Relaxed structures: F-43m GaN(110) on P-4m2 InGaSb2(100) [zincblende (110)]

2 cells of GaN(110) on 1 of InGaSb2(100), with [001] along [010]; the film is strained by +0.5% and −1.1% in the plane and +0.5% along its normal. The learned potential PET-MAD placed the film on the substrate, for up to three pairs of terminations. DFT then relaxed up to 6 Å on each side of the interface, with the rest of the substrate held and the rest of the film rigid, and the same atoms of each slab alone.

The interface (29 Ga, 5 In, 24 N and 10 Sb atoms), relaxed in r2SCAN+rVV10:
68
Lattice="4.4447 0 0 0 6.3882 0 0 0 53.76" pbc="T T F"
Sb 2.215 4.46 6.953
In 4.438 5.939 7.703
Ga 2.228 3.246 9.335
Sb 0.003 1.752 9.395
In 0 0 11.612
Sb 2.222 4.681 11.612
Sb 0 1.708 13.835
Ga 2.222 3.194 13.835
In 0 0 16.057
Sb 2.222 4.681 16.057
Sb 0 1.708 18.279
Ga 2.222 3.194 18.279
In 0 0 20.502
Sb 2.222 4.681 20.502
Sb 0.002 1.743 22.682
Ga 2.223 3.218 22.761
In 0.02 6.327 24.797
Sb 2.243 4.698 25.003
Sb 4.403 1.702 26.922
Ga 2.223 3.076 27.164
N 1.955 3.208 29.172
Ga 0.914 1.498 29.29
N 2.039 6.38 29.298
Ga 1.084 4.841 29.504
Ga 3.126 0.009 30.847
Ga 3.132 3.175 30.786
N 4.224 1.599 30.864
N 4.212 4.777 30.867
Ga 0.904 1.596 32.449
N 2.017 3.193 32.41
Ga 0.906 4.788 32.474
N 2.01 6.385 32.466
Ga 3.125 0.002 34.044
N 4.234 1.599 34.04
Ga 3.119 3.189 34.026
N 4.228 4.786 34.044
Ga 0.901 1.596 35.631
N 2.012 3.193 35.631
Ga 0.901 4.79 35.631
N 2.012 6.387 35.631
N 4.234 1.596 37.229
Ga 3.123 3.193 37.229
N 4.234 4.79 37.229
Ga 3.123 6.387 37.229
Ga 0.901 1.596 38.827
N 2.012 3.193 38.827
Ga 0.901 4.79 38.827
N 2.012 6.387 38.827
N 4.234 1.596 40.425
Ga 3.123 3.193 40.425
N 4.234 4.79 40.425
Ga 3.123 6.387 40.425
Ga 0.901 1.596 42.023
N 2.012 3.193 42.023
Ga 0.901 4.79 42.023
N 2.012 6.387 42.023
N 4.243 1.596 43.622
Ga 3.132 3.193 43.597
N 4.243 4.79 43.622
Ga 3.132 6.387 43.597
N 2.003 3.192 45.213
N 2.003 6.387 45.213
Ga 0.915 1.596 45.253
Ga 0.915 4.79 45.253
Ga 3.34 3.192 46.596
Ga 3.34 6.386 46.596
N 4.225 1.595 46.822
N 4.225 4.789 46.822

The strained slab of F-43m GaN(110) alone (24 Ga and 24 N atoms), relaxed in r2SCAN+rVV10:
48
Lattice="4.4447 0 0 0 6.3882 0 0 0 30.72" pbc="T T F"
N 2.002 0.004 6.565
N 2.002 3.198 6.565
Ga 1.113 1.601 6.787
Ga 1.113 4.795 6.787
Ga 3.132 0.004 8.138
Ga 3.132 3.198 8.138
N 4.219 1.601 8.175
N 4.219 4.795 8.175
N 2.014 0.004 9.772
Ga 0.903 1.601 9.79
N 2.014 3.198 9.772
Ga 0.903 4.796 9.79
Ga 3.119 0.004 11.364
N 4.228 1.602 11.37
Ga 3.119 3.199 11.364
N 4.228 4.796 11.37
N 2.01 0.005 12.96
Ga 0.898 1.602 12.96
N 2.01 3.199 12.96
Ga 0.898 4.796 12.96
Ga 3.121 0.005 14.558
N 4.232 1.602 14.558
Ga 3.121 3.199 14.558
N 4.232 4.796 14.558
N 2.01 0.005 16.156
Ga 0.898 1.602 16.156
N 2.01 3.199 16.156
Ga 0.898 4.796 16.156
Ga 3.121 0.005 17.754
N 4.232 1.602 17.754
Ga 3.121 3.199 17.754
N 4.232 4.796 17.754
N 2.01 0.005 19.352
Ga 0.898 1.602 19.352
N 2.01 3.199 19.352
Ga 0.898 4.796 19.352
Ga 3.13 0.005 20.925
Ga 3.13 3.199 20.925
N 4.24 1.601 20.951
N 4.24 4.796 20.951
N 2.001 0.004 22.542
N 2.001 3.198 22.542
Ga 0.913 1.601 22.582
Ga 0.913 4.796 22.582
Ga 3.338 0.003 23.925
Ga 3.338 3.197 23.925
N 4.222 1.6 24.15
N 4.222 4.794 24.15

The interface (29 Ga, 5 In, 24 N and 10 Sb atoms), relaxed in r2SCAN+rVV10:
68
Lattice="4.4447 0 0 0 6.3882 0 0 0 53.76" pbc="T T F"
Sb 4.442 1.559 6.835
Ga 2.219 2.757 7.695
In 0.003 0.079 9.268
Sb 2.222 4.736 9.428
Sb 0 1.708 11.596
Ga 2.222 3.194 11.596
In 0 0 13.818
Sb 2.222 4.681 13.818
Sb 0 1.708 16.04
Ga 2.222 3.194 16.04
In 0 0 18.262
Sb 2.222 4.681 18.262
Sb 0 1.708 20.485
Ga 2.222 3.194 20.485
Sb 2.218 4.732 22.642
In 4.439 0.045 22.767
Ga 2.218 3.203 24.788
Sb 4.442 1.781 24.993
Sb 2.202 4.744 26.891
In 0.016 6.346 27.123
N 4.065 6.273 29.339
N 4.145 3.043 29.401
Ga 3.054 4.575 29.367
Ga 3.186 1.51 29.652
N 1.897 4.659 30.947
Ga 0.796 6.234 30.921
N 1.867 1.454 31.003
Ga 0.788 3.075 30.956
N 4.122 6.251 32.54
Ga 3.015 1.461 32.6
N 4.117 3.061 32.578
Ga 3.009 4.656 32.553
Ga 0.781 6.248 34.148
N 1.887 1.46 34.165
Ga 0.785 3.065 34.16
N 1.898 4.659 34.151
Ga 3.007 1.463 35.749
N 4.118 3.06 35.749
Ga 3.007 4.657 35.749
N 4.118 6.254 35.749
N 1.895 1.463 37.347
Ga 0.784 3.06 37.347
N 1.895 4.657 37.347
Ga 0.784 6.254 37.347
Ga 3.007 1.463 38.945
N 4.118 3.06 38.945
Ga 3.007 4.657 38.945
N 4.118 6.254 38.945
N 1.895 1.463 40.543
Ga 0.784 3.06 40.543
N 1.895 4.657 40.543
Ga 0.784 6.254 40.543
Ga 3.007 1.463 42.141
N 4.118 3.06 42.141
Ga 3.007 4.657 42.141
N 4.118 6.254 42.141
N 1.904 1.463 43.74
Ga 0.794 3.06 43.715
N 1.904 4.657 43.74
Ga 0.794 6.254 43.715
N 4.109 3.059 45.331
N 4.109 6.253 45.331
Ga 3.021 1.463 45.371
Ga 3.021 4.657 45.371
Ga 1.002 3.058 46.714
Ga 1.002 6.253 46.714
N 1.886 1.461 46.94
N 1.886 4.655 46.94
